Relaxed point defects in Er6PtCl10 (P-1)

Each is one defect in a periodic cell, named by the atoms that it adds and removes. Nearby atoms may have rearranged, and its site needn't be the most stable one. Unless it was free, the lattice is the bulk crystal's, which may come from another functional.

One interstitial Pt atom (Cl30Er18Pt4, charge -2), loosely relaxed in r2SCAN+rVV10:
52
Lattice="-3.5676 4.9349 7.8386 -5.8383 3.3715 -7.9133 -11.2941 -8.2003 0.0598" pbc="T T T"
Cl -12.395 -0.35 -6.529
Er -15.053 -4.249 -6.285
Er -6.867 2.113 -5.848
Cl -12.574 -3.968 -5.022
Cl -8.193 4.361 -4.973
Cl -4.673 2.358 -4.265
Cl -11.466 2.632 -4.183
Pt -13.961 -0.49 -3.992
Cl -7.872 0.7 -3.63
Cl -10.915 -1.03 -3.019
Cl -15.529 -2.999 -2.229
Er -12.771 1.231 -2.245
Cl -7.856 -3.083 -2.081
Er -15.803 -0.242 -2.025
Er -5.817 1.202 -1.967
Er -13.088 -2.128 -1.869
Cl -7.189 3.565 -1.457
Er -8.859 -0.75 -1.376
Cl -11.527 -4.439 -1.252
Cl -13.443 3.782 -1.069
Er -8.318 6.099 -0.912
Er -5.722 -2.312 -0.718
Cl -10.274 1.604 -0.715
Cl -3.438 1.742 -0.639
Cl -17.276 1.861 -0.58
Pt -13.788 -0.124 -0.194
Pt -11.288 -8.154 0.095
Pt -6.817 -0.047 0.117
Cl -17.367 -1.676 0.682
Cl -10.179 -1.833 0.833
Cl -3.396 -1.651 0.751
Er -14.706 2.172 0.752
Er -7.978 2.234 0.799
Er -12.357 -5.878 0.951
Cl -9.325 4.66 1.195
Er -11.717 0.366 1.365
Cl -14.001 -3.862 1.589
Er -4.833 0.716 1.629
Er -14.898 -1.401 1.785
Cl -10.172 -5.218 2.211
Er -7.922 -1.315 2.243
Cl -12.589 2.708 2.211
Cl -5.912 3.052 2.229
Cl -9.403 1.242 2.731
Cl -12.833 -0.882 3.538
Cl -16.017 -2.291 4.311
Cl -9.477 -1.178 4.654
Cl -12.538 -4.158 4.996
Cl -8.009 3.885 5.028
Cl -4.598 2.078 5.558
Er -13.831 -1.898 5.904
Er -5.599 4.387 6.319

One interstitial Pt atom (Cl30Er18Pt4, charge -4), loosely relaxed in r2SCAN+rVV10:
52
Lattice="-3.5676 4.9349 7.8386 -5.8383 3.3715 -7.9133 -11.2941 -8.2003 0.0598" pbc="T T T"
Cl -9.192 1.257 -6.874
Cl -12.425 -0.312 -6.639
Er -15.135 -4.07 -6.347
Er -6.96 2.27 -5.767
Cl -12.649 -3.818 -5.062
Cl -4.696 2.565 -4.291
Cl -11.494 2.461 -4.247
Cl -7.863 0.919 -3.602
Cl -11.267 -1.062 -2.888
Cl -18.414 -0.9 -2.793
Cl -15.13 -2.63 -2.656
Cl -7.593 -2.963 -2.253
Cl -10.657 5.328 -2.067
Er -12.553 1.151 -2.014
Er -5.552 1.204 -1.997
Er -8.723 -0.68 -1.624
Er -15.914 -0.368 -1.571
Cl -11.387 -4.499 -1.339
Cl -13.718 3.618 -1.304
Cl -7.111 3.741 -1.316
Cl -3.154 2.049 -1.065
Er -5.443 -2.113 -0.856
Er -13.159 -2.515 -0.777
Er -8.522 6.136 -0.809
Cl -10.219 1.587 -0.65
Pt -13.814 -0.032 -0.053
Pt -6.784 0.018 -0.022
Pt -11.441 -8.034 0.149
Cl -9.914 -1.837 0.453
Cl -15.251 -3.698 0.555
Cl -17.457 -1.395 0.614
Er -7.777 2.259 0.868
Er -12.42 -5.634 0.973
Er -14.529 2.275 0.959
Er -4.51 0.504 1.23
Cl -9.269 4.73 1.364
Er -11.691 -0.005 1.555
Pt -12.532 -2.826 1.879
Cl -10.009 -5.013 2.022
Er -14.88 -1.468 1.958
Er -7.719 -1.303 1.988
Cl -12.349 2.671 2.265
Cl -5.783 2.623 2.48
Cl -9.261 0.858 2.763
Cl -2.449 1.168 3.007
Cl -13.062 -0.35 3.891
Cl -16.083 -2.404 4.233
Cl -8.964 -2.375 4.257
Cl -7.99 3.905 4.654
Er -13.943 -2.01 5.859
Er -5.836 4.403 6.393
Cl -11.474 -1.488 7.147

One interstitial Pt atom (Cl30Er18Pt4, charge -1, atomic moments summing to 0.9 μB), loosely relaxed in r2SCAN+rVV10:
52
Lattice="-3.5676 4.9349 7.8386 -5.8383 3.3715 -7.9133 -11.2941 -8.2003 0.0598" pbc="T T T"
Cl -12.414 -0.331 -6.499
Er -15.061 -4.256 -6.281
Er -6.865 2.12 -5.858
Cl -12.529 -3.986 -5.067
Cl -8.188 4.365 -4.98
Cl -4.669 2.357 -4.276
Cl -11.499 2.623 -4.174
Pt -13.96 -0.55 -3.862
Cl -7.869 0.708 -3.63
Cl -10.932 -1.038 -2.977
Cl -15.531 -3.029 -2.184
Er -12.746 1.252 -2.216
Cl -7.836 -3.087 -2.077
Er -15.856 -0.283 -1.984
Er -5.815 1.223 -1.963
Er -13.082 -2.194 -1.826
Cl -7.201 3.568 -1.455
Er -8.831 -0.748 -1.397
Cl -11.53 -4.446 -1.266
Cl -13.479 3.779 -1.07
Er -8.339 6.092 -0.925
Er -5.72 -2.282 -0.714
Cl -10.283 1.601 -0.716
Cl -3.431 1.741 -0.628
Cl -17.267 1.861 -0.576
Pt -13.784 -0.113 -0.195
Pt -11.277 -8.144 0.083
Pt -6.818 -0.028 0.124
Cl -17.356 -1.659 0.639
Cl -3.393 -1.64 0.74
Er -14.729 2.224 0.746
Cl -10.185 -1.82 0.815
Er -7.972 2.253 0.81
Er -12.338 -5.879 0.961
Cl -9.334 4.665 1.191
Er -11.679 0.384 1.359
Cl -13.998 -3.85 1.54
Er -4.828 0.722 1.637
Er -14.907 -1.422 1.746
Cl -10.13 -5.207 2.209
Er -7.924 -1.29 2.222
Cl -12.629 2.679 2.228
Cl -5.909 3.052 2.231
Cl -9.408 1.212 2.733
Cl -12.86 -0.846 3.475
Cl -15.981 -2.303 4.276
Cl -9.482 -1.243 4.659
Cl -12.535 -4.156 4.977
Cl -8.011 3.899 5.042
Cl -4.615 2.088 5.551
Er -13.82 -1.898 5.896
Er -5.593 4.405 6.31

One interstitial Cl atom (Cl31Er18Pt3, charge +1), relaxed in r2SCAN+rVV10:
52
Lattice="-3.5676 4.9349 7.8386 -5.8383 3.3715 -7.9133 -11.2941 -8.2003 0.0598" pbc="T T T"
Cl -12.403 -0.139 -6.479
Er -15.039 -4.254 -6.097
Er -6.884 2.296 -5.821
Cl -12.588 -3.889 -4.942
Cl -4.425 1.759 -4.554
Cl -17.007 -3.657 -4.396
Cl -7.965 0.95 -3.7
Cl -11.422 -0.971 -2.907
Cl -14.85 -2.952 -2.17
Cl -8.042 -3 -2.211
Er -5.79 1.268 -2.126
Er -12.734 1.306 -2.042
Er -15.86 -0.59 -1.568
Er -8.981 -0.607 -1.628
Cl -7.089 3.649 -1.422
Cl -13.939 3.664 -1.377
Cl -11.444 -4.597 -1.204
Er -5.891 -2.279 -0.889
Er -12.74 -2.236 -0.855
Er -8.427 6.006 -0.92
Cl -10.36 1.735 -0.712
Cl -3.51 1.759 -0.736
Cl -17.173 1.741 -0.646
Pt -6.981 0.03 -0.097
Pt -13.812 0.045 -0.009
Pt -11.281 -8.135 0.109
Cl -17.27 -1.679 0.593
Cl -10.402 -1.662 0.617
Cl -3.47 -1.649 0.651
Er -14.846 2.341 0.843
Er -8.026 2.337 0.783
Cl -9.558 4.657 1.105
Er -12.082 -5.784 1.281
Cl -13.709 -3.601 1.343
Er -4.969 0.673 1.43
Er -11.764 0.668 1.552
Cl -9.628 -4.949 1.748
Er -14.906 -1.229 2.004
Er -8.041 -1.248 1.973
Cl -5.905 3.039 2.128
Cl -12.725 3.001 2.259
Cl -2.741 1.105 2.725
Cl -9.338 1.049 2.836
Cl -12.78 -0.799 3.637
Cl -5.928 -0.754 3.594
Cl -9.07 -2.466 4.273
Cl -15.822 -2.448 4.342
Cl -8.054 3.82 4.985
Cl -12.509 -4.23 5.078
Cl -4.714 2.109 5.556
Er -13.735 -1.943 6.01
Er -5.692 4.43 6.332

One interstitial Cl atom (Cl31Er18Pt3, charge -1), loosely relaxed in r2SCAN+rVV10:
52
Lattice="-3.5676 4.9349 7.8386 -5.8383 3.3715 -7.9133 -11.2941 -8.2003 0.0598" pbc="T T T"
Er -15.119 -4.17 -6.446
Er -6.891 2.151 -5.963
Cl -12.815 -3.731 -5.165
Cl -11.599 2.46 -4.34
Cl -4.746 2.559 -4.334
Cl -7.966 0.928 -3.715
Cl -11.348 -0.977 -2.892
Cl -18.212 -1.109 -2.795
Cl -14.89 -2.781 -2.389
Cl -7.861 -2.896 -2.297
Cl -10.507 5.261 -2.278
Er -5.803 1.277 -2.082
Er -12.612 1.307 -1.97
Er -8.901 -0.564 -1.612
Er -15.805 -0.457 -1.56
Cl -13.815 3.71 -1.361
Cl -6.956 3.664 -1.369
Cl -11.45 -4.544 -1.155
Er -12.81 -2.22 -0.872
Er -5.794 -2.233 -0.883
Er -8.357 6.024 -0.933
Cl -3.431 1.653 -0.752
Cl -17.23 1.844 -0.813
Cl -10.217 1.784 -0.789
Pt -6.863 0.025 -0.049
Pt -13.751 0.061 0.03
Cl -10.284 -1.681 0.526
Cl -3.438 -1.723 0.613
Cl -17.265 -1.581 0.624
Er -7.96 2.268 0.778
Er -12.387 -5.925 0.864
Er -14.676 2.352 0.901
Cl -14.182 -3.741 0.969
Cl -6.778 -3.646 1.268
Cl -9.213 4.69 1.31
Er -4.841 0.621 1.512
Er -11.867 0.36 1.903
Er -7.942 -1.263 1.955
Er -14.831 -1.219 2.054
Cl -12.461 3.011 2.11
Cl -10.243 -5.202 2.213
Cl -5.86 2.927 2.253
Cl -9.3 0.984 2.81
Cl -2.428 1.008 2.844
Cl -12.318 -2.122 3.075
Cl -13.639 0.389 3.961
Cl -16.061 -2.338 4.215
Cl -8.937 -2.41 4.267
Cl -8.043 3.93 4.893
Er -13.743 -1.995 5.686
Er -5.595 4.299 6.193
Pt -14.878 -3.238 7.776

One interstitial Cl atom (Cl31Er18Pt3, charge -3), loosely relaxed in r2SCAN+rVV10:
52
Lattice="-3.5676 4.9349 7.8386 -5.8383 3.3715 -7.9133 -11.2941 -8.2003 0.0598" pbc="T T T"
Pt -17.091 -4.82 -7.788
Er -15.121 -4.353 -5.98
Er -7.1 2.187 -5.914
Cl -16.048 -1.906 -5.585
Cl -12.561 -3.523 -5.151
Cl -11.631 2.538 -4.321
Cl -5.591 3.2 -4.006
Cl -14.756 0.907 -3.625
Cl -8.224 1.008 -3.643
Cl -11.362 -1.015 -3.215
Cl -18.182 -1.063 -2.808
Cl -14.661 -2.856 -2.331
Cl -10.479 5.363 -2.209
Cl -8.295 -2.954 -2.135
Er -5.997 1.261 -2.073
Er -12.469 1.174 -1.965
Er -15.731 -0.555 -1.598
Cl -11.465 -4.652 -1.47
Er -9.248 -0.495 -1.517
Cl -7.071 3.647 -1.194
Er -6.079 -2.242 -0.977
Er -12.519 -2.074 -0.85
Cl -3.487 1.714 -0.759
Er -8.32 6.035 -0.777
Cl -17.11 1.828 -0.729
Cl -10.255 2.247 -0.711
Pt -7.05 0.035 -0.016
Pt -13.804 0.064 0.038
Cl -17.114 -1.784 0.36
Cl -3.533 -1.658 0.544
Er -12.292 -5.879 0.827
Er -14.594 2.429 0.791
Er -8.073 2.298 0.899
Cl -10.347 -2.104 0.989
Cl -13.662 -3.558 1.207
Cl -6.795 -3.595 1.27
Er -11.514 0.49 1.261
Er -4.936 0.61 1.431
Cl -9.195 4.803 1.56
Er -8.031 -1.266 2.038
Er -14.982 -1.1 2.081
Cl -12.4 2.987 2.111
Cl -5.888 2.93 2.256
Cl -2.595 1.191 2.723
Cl -9.342 1.021 2.978
Cl -17.599 -1.286 3.429
Cl -12.717 -0.824 3.608
Cl -15.228 -3.12 4.17
Cl -8.097 3.988 4.99
Er -13.562 -2.065 5.955
Er -5.494 4.431 6.188
Cl -8.05 0.415 6.472

Er in place of one Pt atom (Cl30Er19Pt2, charge +1, atomic moments summing to 1.7 μB), loosely relaxed in r2SCAN+rVV10:
51
Lattice="-3.5676 4.9349 7.8386 -5.8383 3.3715 -7.9133 -11.2941 -8.2003 0.0598" pbc="T T T"
Er -6.691 2.214 -5.892
Cl -12.783 -3.903 -5.085
Cl -8.192 4.369 -5.05
Er -15.374 -3.476 -4.86
Cl -11.611 2.423 -4.321
Cl -4.496 2.23 -4.198
Cl -7.851 0.914 -3.686
Cl -11.384 -0.947 -2.901
Cl -18.694 -0.87 -2.541
Cl -7.969 -2.959 -2.264
Cl -15.076 -2.959 -2.24
Er -12.722 1.324 -2.08
Er -5.694 1.146 -2.018
Er -15.967 -0.443 -1.673
Er -8.877 -0.566 -1.63
Cl -11.498 -4.422 -1.363
Cl -6.878 3.535 -1.377
Cl -13.89 3.693 -1.406
Er -8.625 5.461 -0.952
Er -5.801 -2.282 -0.877
Er -12.784 -2.137 -0.886
Cl -10.314 1.765 -0.713
Cl -3.3 1.686 -0.602
Pt -13.908 0.069 -0.105
Pt -6.841 -0.026 -0.014
Er -19.53 0.146 0.073
Cl -17.38 -1.751 0.386
Cl -10.391 -1.634 0.534
Cl -3.278 -1.678 0.692
Er -14.942 2.327 0.717
Er -12.213 -5.99 0.895
Er -7.843 2.222 0.904
Cl -13.824 -3.638 1.149
Cl -6.924 -3.683 1.285
Er -11.834 0.694 1.441
Cl -9.356 4.492 1.368
Er -4.78 0.55 1.572
Er -15.03 -1.311 1.812
Er -7.982 -1.245 1.969
Cl -12.852 2.996 2.176
Cl -5.695 2.95 2.193
Cl -10.8 -4.666 2.755
Cl -9.381 0.992 2.785
Cl -12.677 -1.018 3.321
Cl -15.984 -2.349 4.223
Cl -9.033 -2.338 4.227
Cl -7.787 3.905 5.124
Er -13.88 -1.564 5.601
Cl -4.868 1.983 5.566
Er -5.316 4.467 6.511
Cl -11.458 -1.542 6.921

Er in place of one Pt atom (Cl30Er19Pt2, charge +3), loosely relaxed in r2SCAN+rVV10:
51
Lattice="-3.5676 4.9349 7.8386 -5.8383 3.3715 -7.9133 -11.2941 -8.2003 0.0598" pbc="T T T"
Er -6.751 2.1 -5.964
Cl -13.342 -3.966 -5.688
Cl -8.182 4.232 -4.992
Er -15.612 -3.488 -4.533
Cl -4.525 2.131 -4.382
Cl -11.532 2.353 -4.354
Cl -14.621 0.741 -3.826
Cl -7.779 0.868 -3.725
Cl -11.349 -1.003 -2.851
Cl -8.062 -2.91 -2.393
Cl -14.76 -3.108 -2.1
Er -5.613 1.124 -2.057
Er -12.652 1.321 -2.068
Er -15.809 -0.523 -1.796
Er -8.872 -0.484 -1.64
Cl -6.858 3.484 -1.436
Er -5.855 -2.316 -1.049
Er -8.614 5.356 -1.009
Cl -11.019 -4.231 -0.673
Er -12.646 -2.104 -0.738
Cl -10.282 1.801 -0.693
Cl -3.178 1.658 -0.587
Pt -6.77 -0.034 -0.062
Pt -13.891 0.082 -0.075
Cl -17.43 -1.809 0.015
Er -19.326 0.218 0.214
Cl -3.179 -1.675 0.574
Cl -10.346 -1.436 0.644
Er -14.931 2.369 0.673
Er -7.748 2.207 0.946
Cl -7.058 -3.72 1.04
Er -12.21 -6.029 1.051
Cl -13.816 -3.656 1.232
Cl -9.314 4.465 1.317
Er -4.71 0.483 1.547
Er -11.844 0.774 1.54
Er -15.042 -1.331 1.801
Er -7.892 -1.26 1.935
Cl -12.881 3.115 2.106
Cl -5.584 2.905 2.219
Cl -9.289 0.99 2.812
Cl -12.689 -1.101 3.319
Cl -11.213 -4.775 3.415
Cl -16.131 -1.76 4.372
Cl -7.684 3.926 5.083
Cl -13.849 -3.982 5.442
Er -13.912 -1.145 5.63
Cl -4.973 1.885 5.706
Cl -8.096 0.283 6.414
Er -5.197 4.485 6.395
Cl -11.497 -1.728 6.629

Er in place of one Pt atom (Cl30Er19Pt2, charge -1), loosely relaxed in r2SCAN+rVV10:
51
Lattice="-3.5676 4.9349 7.8386 -5.8383 3.3715 -7.9133 -11.2941 -8.2003 0.0598" pbc="T T T"
Er -14.83 -3.912 -6.293
Er -7.232 2.166 -5.793
Cl -12.503 -3.738 -4.817
Cl -4.818 2.331 -4.51
Cl -11.614 2.42 -4.296
Cl -8.137 1.019 -3.528
Cl -11.413 -0.997 -2.815
Cl -8.013 -2.915 -2.193
Cl -15.04 -2.843 -2.23
Er -5.786 1.285 -2.053
Er -12.799 1.25 -2.004
Er -8.579 5.756 -2.005
Er -8.975 -0.565 -1.51
Er -16.057 -0.522 -1.355
Cl -6.833 3.746 -1.402
Cl -11.427 -4.662 -1.264
Cl -13.865 3.709 -1.324
Er -5.856 -2.213 -0.852
Er -12.877 -2.275 -0.826
Cl -17.122 2.03 -0.687
Cl -3.386 1.742 -0.614
Cl -10.371 1.757 -0.647
Pt -6.904 0.068 -0.007
Pt -13.853 0.031 0.053
Er -8.879 7.524 0.305
Cl -10.364 -1.681 0.678
Cl -3.602 -1.731 0.713
Er -7.934 2.366 0.808
Cl -9.23 4.793 0.798
Er -12.167 -6.165 0.89
Er -14.784 2.351 0.903
Cl -17.261 -1.553 0.955
Cl -13.638 -3.631 1.374
Cl -6.781 -3.575 1.376
Er -11.767 0.599 1.575
Er -4.876 0.691 1.553
Er -7.979 -1.184 2.044
Cl -5.754 3.137 2.032
Er -14.85 -1.232 2.14
Cl -10.105 -5.047 2.176
Cl -12.586 3.042 2.212
Cl -9.309 1.122 2.852
Cl -2.463 1.132 3.046
Cl -12.7 -0.776 3.738
Cl -9.107 -2.39 4.32
Cl -15.932 -2.401 4.396
Cl -12.348 -4.221 4.631
Cl -8.003 3.994 5.02
Cl -5.165 2.005 5.249
Er -13.707 -2.202 6.017
Er -5.544 4.352 6.489

Er in place of one Pt atom (Cl30Er19Pt2, charge -3, atomic moments summing to 1.5 μB), loosely relaxed in r2SCAN+rVV10:
51
Lattice="-3.5676 4.9349 7.8386 -5.8383 3.3715 -7.9133 -11.2941 -8.2003 0.0598" pbc="T T T"
Cl -9.388 1.249 -7.399
Er -14.931 -3.89 -6.205
Er -7.692 2.447 -5.735
Cl -12.515 -3.708 -4.785
Cl -4.945 2.417 -4.463
Cl -11.618 2.417 -4.258
Cl -8.029 0.815 -3.591
Cl -11.427 -1.039 -2.775
Cl -15.091 -2.801 -2.261
Cl -8.027 -2.886 -2.214
Er -12.892 1.197 -2.061
Er -5.733 1.281 -2.089
Er -8.538 5.78 -2.044
Er -8.943 -0.53 -1.459
Cl -6.718 3.769 -1.412
Cl -11.39 -4.615 -1.276
Er -16.298 -0.681 -1.096
Er -5.818 -2.208 -0.896
Cl -3.382 1.92 -0.864
Er -12.946 -2.305 -0.834
Cl -10.436 1.702 -0.716
Cl -17.168 2.007 -0.632
Pt -13.905 -0.004 0.043
Pt -6.817 0.074 -0.016
Er -8.933 7.437 0.432
Cl -9.145 4.666 0.634
Cl -10.345 -1.637 0.692
Er -12.231 -6.158 0.835
Er -14.87 2.311 0.853
Er -7.709 2.395 0.858
Cl -17.278 -1.61 1.247
Cl -6.794 -3.581 1.336
Cl -13.609 -3.606 1.403
Er -11.78 0.616 1.506
Er -4.582 0.613 1.461
Er -7.887 -1.149 2.052
Cl -5.53 3.063 2.08
Cl -10.173 -5.005 2.161
Er -14.823 -1.203 2.211
Cl -12.66 3.014 2.17
Cl -9.283 1.174 2.781
Cl -2.353 1.525 3.245
Cl -12.667 -0.721 3.747
Cl -9.07 -2.407 4.181
Cl -15.893 -2.392 4.41
Cl -12.213 -4.06 4.678
Cl -7.976 3.983 4.928
Cl -5.179 1.955 5.385
Er -13.715 -2.241 6.094
Cl -8.223 0.226 6.447
Er -5.554 4.366 6.53

Er in place of one Pt atom (Cl30Er19Pt2, charge +2, atomic moments summing to 0.8 μB), loosely relaxed in r2SCAN+rVV10:
51
Lattice="-3.5676 4.9349 7.8386 -5.8383 3.3715 -7.9133 -11.2941 -8.2003 0.0598" pbc="T T T"
Er -6.661 2.158 -5.954
Cl -13.256 -3.993 -5.687
Cl -8.184 4.254 -5.001
Er -15.602 -3.522 -4.668
Cl -17.097 -1.478 -4.346
Cl -11.512 2.386 -4.342
Cl -4.515 2.124 -4.231
Cl -14.625 0.718 -3.827
Cl -7.791 0.872 -3.712
Cl -11.335 -1.016 -2.881
Cl -7.984 -2.931 -2.327
Cl -14.759 -3.138 -2.161
Er -12.635 1.307 -2.093
Er -5.646 1.14 -2.022
Er -15.824 -0.577 -1.822
Er -8.862 -0.525 -1.634
Cl -6.9 3.501 -1.436
Er -8.632 5.386 -0.966
Er -5.773 -2.292 -0.939
Cl -11.07 -4.252 -0.79
Er -12.66 -2.121 -0.792
Cl -10.28 1.79 -0.691
Cl -3.208 1.671 -0.58
Pt -13.893 0.068 -0.115
Cl -17.43 -1.792 0.03
Pt -6.796 -0.029 -0.022
Er -19.356 0.256 0.169
Cl -3.186 -1.652 0.607
Cl -10.346 -1.471 0.629
Er -14.978 2.344 0.602
Er -7.771 2.228 0.937
Er -12.195 -6.005 1.033
Cl -6.959 -3.687 1.142
Cl -13.79 -3.643 1.232
Cl -9.338 4.478 1.346
Er -11.854 0.776 1.491
Er -4.713 0.529 1.553
Er -15.047 -1.326 1.779
Er -7.909 -1.239 1.977
Cl -12.914 3.104 2.054
Cl -5.611 2.951 2.225
Cl -9.327 1.008 2.801
Cl -12.668 -1.084 3.288
Cl -16.111 -1.777 4.354
Cl -7.697 3.936 5.115
Cl -13.874 -3.998 5.42
Er -13.882 -1.197 5.602
Cl -4.996 1.883 5.753
Cl -8.159 0.246 6.33
Er -5.209 4.509 6.416
Cl -11.441 -1.721 6.617

Er in place of one Pt atom (Cl30Er19Pt2, charge -2, atomic moments summing to 0.7 μB), relaxed in r2SCAN+rVV10:
51
Lattice="-3.5676 4.9349 7.8386 -5.8383 3.3715 -7.9133 -11.2941 -8.2003 0.0598" pbc="T T T"
Er -14.952 -3.851 -6.193
Er -7.471 2.414 -5.743
Cl -12.513 -3.725 -4.831
Cl -4.907 2.378 -4.538
Cl -11.54 2.426 -4.324
Cl -8.118 0.943 -3.555
Cl -11.406 -1.015 -2.794
Cl -15.022 -2.806 -2.257
Cl -8.018 -2.912 -2.206
Er -5.756 1.275 -2.113
Er -12.8 1.24 -2.023
Er -8.627 5.731 -2.01
Er -8.947 -0.553 -1.485
Cl -13.978 3.638 -1.403
Cl -6.758 3.75 -1.441
Cl -11.412 -4.636 -1.284
Er -16.103 -0.569 -1.248
Er -5.822 -2.219 -0.899
Er -12.876 -2.295 -0.814
Cl -3.411 1.9 -0.846
Cl -10.364 1.727 -0.665
Cl -17.153 1.969 -0.621
Pt -6.836 0.064 -0.033
Pt -13.831 0.018 0.055
Er -8.936 7.474 0.389
Cl -3.625 -1.981 0.694
Cl -10.329 -1.662 0.694
Cl -9.153 4.727 0.672
Er -12.272 -6.159 0.834
Er -7.784 2.377 0.814
Er -14.801 2.332 0.882
Cl -17.256 -1.528 1.054
Cl -6.817 -3.595 1.328
Cl -13.647 -3.623 1.388
Er -4.65 0.62 1.424
Er -11.742 0.601 1.564
Er -7.895 -1.17 2.035
Cl -5.612 3.051 2.062
Cl -10.23 -4.992 2.189
Er -14.824 -1.215 2.179
Cl -12.597 3.026 2.192
Cl -9.244 1.14 2.813
Cl -2.53 1.36 3.26
Cl -12.668 -0.789 3.75
Cl -9.047 -2.399 4.264
Cl -15.938 -2.399 4.383
Cl -12.295 -4.167 4.726
Cl -7.993 3.982 4.938
Cl -5.263 1.946 5.443
Er -13.762 -2.246 6.078
Er -5.593 4.379 6.543

Er in place of one Pt atom (Cl30Er19Pt2, charge -4, atomic moments summing to 0.8 μB), loosely relaxed in r2SCAN+rVV10:
51
Lattice="-3.5676 4.9349 7.8386 -5.8383 3.3715 -7.9133 -11.2941 -8.2003 0.0598" pbc="T T T"
Cl -9.37 1.156 -7.401
Er -14.907 -3.927 -6.238
Er -7.717 2.442 -5.776
Cl -12.505 -3.7 -4.776
Cl -4.938 2.425 -4.469
Cl -11.623 2.417 -4.24
Cl -8.005 0.807 -3.601
Cl -11.431 -1.049 -2.762
Cl -15.111 -2.805 -2.27
Cl -7.994 -2.867 -2.222
Er -12.925 1.178 -2.078
Er -5.698 1.308 -2.093
Er -8.576 5.782 -2.035
Er -8.919 -0.514 -1.462
Cl -6.694 3.793 -1.391
Cl -11.374 -4.584 -1.252
Er -16.367 -0.729 -1.056
Er -5.778 -2.187 -0.891
Cl -3.372 1.988 -0.912
Er -12.983 -2.327 -0.838
Cl -10.468 1.69 -0.742
Cl -17.182 2.006 -0.648
Pt -13.93 -0.019 0.033
Pt -6.792 0.094 -0.025
Er -8.938 7.435 0.439
Cl -9.154 4.642 0.647
Cl -10.322 -1.618 0.693
Er -12.225 -6.195 0.827
Er -14.914 2.294 0.829
Er -7.665 2.416 0.864
Cl -6.787 -3.568 1.328
Cl -17.256 -1.676 1.287
Cl -13.595 -3.605 1.422
Er -4.519 0.662 1.429
Er -11.799 0.613 1.484
Er -7.859 -1.124 2.041
Cl -5.504 3.089 2.105
Cl -10.157 -5.051 2.194
Er -14.823 -1.205 2.226
Cl -12.703 2.983 2.192
Cl -9.283 1.203 2.757
Cl -2.353 1.504 3.283
Cl -12.657 -0.707 3.741
Cl -9.072 -2.381 4.131
Cl -15.918 -2.347 4.412
Cl -12.189 -4.065 4.7
Cl -7.975 4.004 4.906
Cl -5.211 1.954 5.418
Er -13.757 -2.259 6.121
Cl -8.271 0.209 6.414
Er -5.561 4.402 6.573

Er in place of one Cl atom (Cl29Er19Pt3, charge +2, atomic moments summing to 1.6 μB), relaxed in r2SCAN+rVV10:
51
Lattice="-3.5676 4.9349 7.8386 -5.8383 3.3715 -7.9133 -11.2941 -8.2003 0.0598" pbc="T T T"
Pt -17.092 -4.782 -7.787
Cl -12.563 -0.33 -6.588
Er -15.118 -4.119 -6.169
Er -6.925 2.086 -5.849
Cl -8.358 4.271 -5
Cl -12.395 -3.825 -4.921
Cl -4.749 2.427 -4.241
Cl -8.016 0.893 -3.652
Cl -11.167 -0.403 -3.477
Cl -14.835 0.988 -3.537
Cl -15.085 -2.748 -2.814
Cl -18.158 -0.871 -2.737
Cl -8.22 -2.933 -2.258
Er -12.628 -2.096 -2.169
Cl -10.412 5.383 -2.241
Er -5.96 1.213 -2.029
Er -12.572 1.436 -2.04
Er -15.708 -0.558 -1.495
Er -9.238 -0.584 -1.435
Cl -13.937 3.65 -1.344
Cl -6.917 3.695 -1.281
Cl -11.811 -4.445 -1.134
Er -6.057 -2.341 -0.904
Er -8.307 6.067 -0.846
Cl -10.276 2.043 -0.687
Cl -3.538 1.684 -0.612
Cl -17.076 1.733 -0.544
Pt -13.397 -0.254 -0.104
Pt -7.032 -0.015 0.005
Cl -3.487 -1.717 0.612
Cl -17.135 -1.557 0.721
Er -14.639 2.188 0.8
Er -11.475 -2.497 0.875
Er -7.895 2.377 0.903
Er -12.538 -6.024 0.975
Cl -9.223 4.71 1.343
Er -4.915 0.523 1.54
Er -11.44 0.747 1.543
Cl -10.285 -4.831 1.954
Cl -13.679 -3.749 1.975
Er -14.699 -1.298 1.995
Er -8.114 -1.201 2.048
Cl -12.59 3.056 2.109
Cl -5.723 2.95 2.225
Cl -9.181 1.223 3.005
Cl -12.456 -0.947 3.573
Cl -5.969 -0.524 3.726
Cl -15.901 -2.208 4.357
Cl -8.083 3.936 5.078
Er -13.701 -2.013 5.928
Er -5.574 4.331 6.298

Er in place of one Cl atom (Cl29Er19Pt3, charge +4), loosely relaxed in r2SCAN+rVV10:
51
Lattice="-3.5676 4.9349 7.8386 -5.8383 3.3715 -7.9133 -11.2941 -8.2003 0.0598" pbc="T T T"
Er -15.076 -4.356 -6.278
Er -6.957 2.035 -5.919
Cl -8.273 4.312 -5.064
Cl -12.623 -3.823 -4.977
Cl -4.835 2.433 -4.267
Cl -8.036 0.925 -3.625
Cl -11.48 -0.939 -3.049
Cl -8.125 -2.914 -2.26
Cl -15.046 -2.833 -2.315
Er -12.636 1.374 -2.056
Er -5.885 1.246 -2.018
Er -9.101 -0.554 -1.635
Er -15.848 -0.502 -1.399
Cl -13.968 3.639 -1.404
Cl -6.863 3.688 -1.266
Cl -11.303 -4.473 -1.102
Er -12.836 -2.216 -1.108
Er -8.386 5.973 -0.98
Er -5.945 -2.35 -0.948
Cl -10.288 1.887 -0.807
Cl -3.5 1.677 -0.65
Cl -17.186 1.797 -0.55
Pt -9.383 8.249 -0.104
Pt -6.977 0.026 -0.042
Pt -13.684 0.061 0.003
Cl -3.49 -1.736 0.561
Cl -17.238 -1.668 0.717
Er -12.472 -6.084 0.828
Er -14.712 2.384 0.927
Er -7.863 2.437 0.919
Cl -9.384 4.635 1.171
Cl -6.784 -3.569 1.319
Er -11.537 0.769 1.419
Cl -13.534 -3.583 1.454
Er -4.843 0.531 1.58
Er -8.089 -1.162 1.907
Er -14.851 -1.115 2.059
Cl -10.238 -5.177 2.202
Cl -5.678 2.944 2.222
Cl -12.554 3.08 2.181
Er -11.226 -2.805 2.595
Cl -9.196 1.163 2.902
Cl -5.886 -0.841 3.592
Cl -12.552 -0.743 3.673
Cl -9.185 -2.375 4.31
Cl -15.896 -2.281 4.295
Cl -12.314 -4.06 4.855
Cl -8.101 3.958 5.001
Cl -4.627 1.965 5.524
Er -13.764 -1.906 5.958
Er -5.596 4.289 6.198
